Triclinic Ag2Hg2Sc2TeS5 from first principles

Ag2Hg2Sc2TeS5 was built from CuHgInTe3 (Cm; itself a constructed crystal) by replacing 83.3% of the Te by S in an ordered pattern, then replacing In by Sc, then replacing Cu by Ag.

Structure relaxed by HSE06 in a DFT program. Relaxed separately: r2SCAN and the machine-learned potential PET-OMAD-S.

Computing times, on virtual CPUs of a shared AMD EPYC server
Method | k-points | One run
HSE06 | 3×3×3 | 98 s on 2 CPUs
r2SCAN | 4×4×4 | 2.7 min on 1 CPU
HISS | 3×3×3 | 1.9 min on 2 CPUs
PET-OMAD-S | n/a | under 1 s on 1 CPU
One run is the wall time to compute the 12-atom cell from scratch, at fixed geometry with those k-points, plus any analysis of its bands, orbitals and charges, which differs between methods. Semilocal runs correct the energies, forces and stresses of HSE06 and HISS for a coarse k-mesh, and a single run's time leaves them out.

Spin-orbit coupling is left out of the properties listed below, though the crystal holds Hg and Te. The formation energy's elemental references include the S8 molecule. The HSE06 k-mesh is coarse, which can put its gap about 0.05 eV off.

data_Ag2Hg2Sc2TeS5
_symmetry_space_group_name_H-M 'P1'
_symmetry_Int_Tables_number 1
_cell_length_a 7.239
_cell_length_b 7.264
_cell_length_c 7.305
_cell_angle_alpha 99.71
_cell_angle_beta 99.41
_cell_angle_gamma 119.54
loop_
_atom_site_label
_atom_site_fract_x
_atom_site_fract_y
_atom_site_fract_z
Ag1 0.0113 0.0055 0.0448
Ag2 0.4556 0.4562 0.4845
Sc1 0.3372 0.6572 0.006
Sc2 0.8271 0.1848 0.4947
S1 0.6882 0.0324 0.137
S2 0.1944 0.5288 0.6448
S3 0.3758 0.3801 0.1179
Te1 0.851 0.8682 0.6402
S4 0.0572 0.6921 0.1293
S5 0.5452 0.1967 0.6264
Hg1 0.1619 0.8335 0.5023
Hg2 0.6659 0.3435 0.9971

At 0 K, HSE06 finds no imaginary vibration at the zone centre, though PBEsol in a DFT program finds a vibration that is very soft or unstable.

Band gap (eV): HSE06 gives 1.57, r2SCAN gives 1.05
Formation energy (eV/atom): HSE06 gives −0.878, r2SCAN gives −0.875, PET-OMAD-S gives −0.728
Volume per atom (Å³): HSE06 gives 26.29, r2SCAN gives 26.09, PET-OMAD-S gives 25.12
Bulk modulus (GPa): PET-OMAD-S gives 55